Relaxed structures: BaAl2Ti2O8

In BaAl2Ti2O8, every Ti atom was replaced by Zr, Sn or Hf. Each began in the structure of BaAl2Ti2O8, and the atoms and the lattice relaxed within its symmetry.

BaAl2Ti2O8 (P-3), relaxed in r2SCAN (VASP):
{"group": "P-3", "cell": {"a": 5.546, "c": 7.99}, "sites": [["Al", "2d", "1/3", "2/3", 0.2789], ["Ba", "1a", 0, 0, 0], ["O", "2d", "1/3", "2/3", 0.4959], ["O", "6g", 0.0067, 0.4119, 0.2008], ["Ti", "2d", "1/3", "2/3", 0.7164]]}

BaAl2Ti2O8 (P-3), relaxed in PBEsol (VASP):
{"group": "P-3", "cell": {"a": 5.529, "c": 7.959}, "sites": [["Al", "2d", "1/3", "2/3", 0.2784], ["Ba", "1a", 0, 0, 0], ["O", "2d", "1/3", "2/3", 0.4973], ["O", "6g", 0.0059, 0.4067, 0.1996], ["Ti", "2d", "1/3", "2/3", 0.718]]}

BaAl2Ti2O8 (P-3), relaxed in LAK (VASP):
{"group": "P-3", "cell": {"a": 5.581, "c": 8.013}, "sites": [["Al", "2d", "1/3", "2/3", 0.2785], ["Ba", "1a", 0, 0, 0], ["O", "2d", "1/3", "2/3", 0.4953], ["O", "6g", 0.008, 0.4138, 0.2003], ["Ti", "2d", "1/3", "2/3", 0.7171]]}

BaAl2Zr2O8 (P-3), relaxed in PBEsol (VASP):
{"group": "P-3", "cell": {"a": 5.678, "c": 8.177}, "sites": [["Al", "2d", "1/3", "2/3", 0.2651], ["Ba", "1a", 0, 0, 0], ["O", "2d", "1/3", "2/3", 0.4781], ["O", "6g", 0.0164, 0.3995, 0.1947], ["Zr", "2d", "1/3", "2/3", 0.7121]]}

BaAl2Zr2O8 (P-3), relaxed in LAK (VASP):
{"group": "P-3", "cell": {"a": 5.726, "c": 8.218}, "sites": [["Al", "2d", "1/3", "2/3", 0.2647], ["Ba", "1a", 0, 0, 0], ["O", "2d", "1/3", "2/3", 0.4764], ["O", "6g", 0.0176, 0.4059, 0.1957], ["Zr", "2d", "1/3", "2/3", 0.7106]]}

BaAl2Sn2O8 (P-3), relaxed in PBEsol (VASP):
{"group": "P-3", "cell": {"a": 5.587, "c": 8.297}, "sites": [["Al", "2d", "1/3", "2/3", 0.2712], ["Ba", "1a", 0, 0, 0], ["O", "2d", "1/3", "2/3", 0.4782], ["O", "6g", 0.015, 0.398, 0.1952], ["Sn", "2d", "1/3", "2/3", 0.7073]]}

BaAl2Sn2O8 (P-3), relaxed in LAK (VASP):
{"group": "P-3", "cell": {"a": 5.632, "c": 8.285}, "sites": [["Al", "2d", "1/3", "2/3", 0.2717], ["Ba", "1a", 0, 0, 0], ["O", "2d", "1/3", "2/3", 0.4789], ["O", "6g", 0.0152, 0.4057, 0.197], ["Sn", "2d", "1/3", "2/3", 0.7075]]}

BaAl2Hf2O8 (P-3), relaxed in PBEsol (VASP):
{"group": "P-3", "cell": {"a": 5.658, "c": 8.15}, "sites": [["Al", "2d", "1/3", "2/3", 0.2671], ["Ba", "1a", 0, 0, 0], ["Hf", "2d", "1/3", "2/3", 0.713], ["O", "2d", "1/3", "2/3", 0.4801], ["O", "6g", 0.0148, 0.4011, 0.1952]]}

BaAl2Hf2O8 (P-3), relaxed in LAK (VASP):
{"group": "P-3", "cell": {"a": 5.701, "c": 8.197}, "sites": [["Al", "2d", "1/3", "2/3", 0.2679], ["Ba", "1a", 0, 0, 0], ["Hf", "2d", "1/3", "2/3", 0.7118], ["O", "2d", "1/3", "2/3", 0.4794], ["O", "6g", 0.0158, 0.4078, 0.197]]}

BaAl2Hf2O8 (P-3), held on the lattice of BaAl2Ti2O8, relaxed in r2SCAN (VASP):
{"group": "P-3", "cell": {"a": 5.546, "c": 7.991}, "sites": [["Al", "2d", "1/3", "2/3", 0.2613], ["Ba", "1a", 0, 0, 0], ["Hf", "2d", "1/3", "2/3", 0.7124], ["O", "2d", "1/3", "2/3", 0.4757], ["O", "6g", 0.0145, 0.3981, 0.1905]]}

BaAl2Hf2O8 (P-3), held on the lattice of BaAl2Ti2O8, relaxed in PBEsol (VASP):
{"group": "P-3", "cell": {"a": 5.529, "c": 7.959}, "sites": [["Al", "2d", "1/3", "2/3", 0.2605], ["Ba", "1a", 0, 0, 0], ["Hf", "2d", "1/3", "2/3", 0.7137], ["O", "2d", "1/3", "2/3", 0.4763], ["O", "6g", 0.0139, 0.3937, 0.1889]]}

BaAl2Hf2O8 (P-3), held on the lattice of BaAl2Ti2O8, relaxed in LAK (VASP):
{"group": "P-3", "cell": {"a": 5.581, "c": 8.013}, "sites": [["Al", "2d", "1/3", "2/3", 0.2613], ["Ba", "1a", 0, 0, 0], ["Hf", "2d", "1/3", "2/3", 0.7124], ["O", "2d", "1/3", "2/3", 0.4756], ["O", "6g", 0.0148, 0.4007, 0.1908]]}
